Relaxed point defects in YHf6N9 (R-3)

Each is one defect in a periodic cell, named by the atoms that it adds and removes. Nearby atoms may have rearranged, and its site needn't be the most stable one. Unless it was free, the lattice is the bulk crystal's, which may come from another functional.

One N vacancy (Hf24N35Y4), relaxed in PBEsol:
63
Lattice="-5.5635 -3.2121 8.1399 0 6.4242 8.1399 0 0 -24.4196" pbc="T T T"
Y 0 0 -24.412
Hf -1.882 -0.036 -18.915
N -1.007 1.589 -17.997
N -4.693 -1.701 -14.567
N -1.899 0.078 -14.596
N -1.911 3.117 -14.62
Hf -0.987 4.702 -13.674
Hf -3.732 -0.06 -13.608
Hf -0.879 1.597 -13.612
N -0.004 3.223 -12.255
N 0 0 -12.207
N -2.779 1.606 -12.167
N -2.775 4.816 -12.219
Hf -4.653 -1.565 -10.776
Hf -1.829 0.062 -10.799
Hf -4.604 1.588 -10.81
Hf -1.897 3.213 -10.811
N -0.873 4.758 -9.857
N -3.672 -0.077 -9.818
N -0.876 1.686 -9.822
N -3.799 3.219 -9.819
Y -2.769 -1.598 -8.125
Y 0 3.197 -8.125
N -4.547 -1.607 -6.456
N -1.904 -0.074 -6.459
N -1.744 3.21 -6.48
N -4.69 1.702 -6.428
Hf -3.75 0.05 -5.468
Hf -0.931 1.552 -5.47
Hf -3.579 3.218 -5.534
Hf -0.943 4.865 -5.472
N 0 0 -4.109
N -2.783 1.612 -4.079
N -2.789 4.809 -4.116
N -0.001 3.214 -4.027
Hf -4.596 -1.659 -2.66
Hf -1.886 -0.018 -2.67
Hf -1.834 3.174 -2.671
Hf -4.592 1.6 -2.636
N -3.794 0.007 -1.678
N -0.888 1.524 -1.679
N -3.684 3.289 -1.717
N -1.022 4.823 -1.682
N -4.676 -1.526 1.681
N -1.744 -0.001 1.712
N -4.681 1.529 1.684
N -1.908 3.309 1.659
Hf -0.998 1.715 2.606
Hf -3.645 0.01 2.672
Hf -3.741 3.175 2.668
Hf -0.878 4.842 2.669
N -2.77 1.604 4.024
N -0.005 3.208 4.061
N -2.783 4.816 4.113
Hf -4.636 -1.569 5.469
Hf -4.702 1.597 5.48
Hf -1.832 3.249 5.469
N -3.66 0.07 6.462
N -3.665 3.128 6.458
N -0.876 4.893 6.46
Y -2.795 1.613 8.155
N -4.547 1.6 9.821
Hf -3.754 3.243 10.809
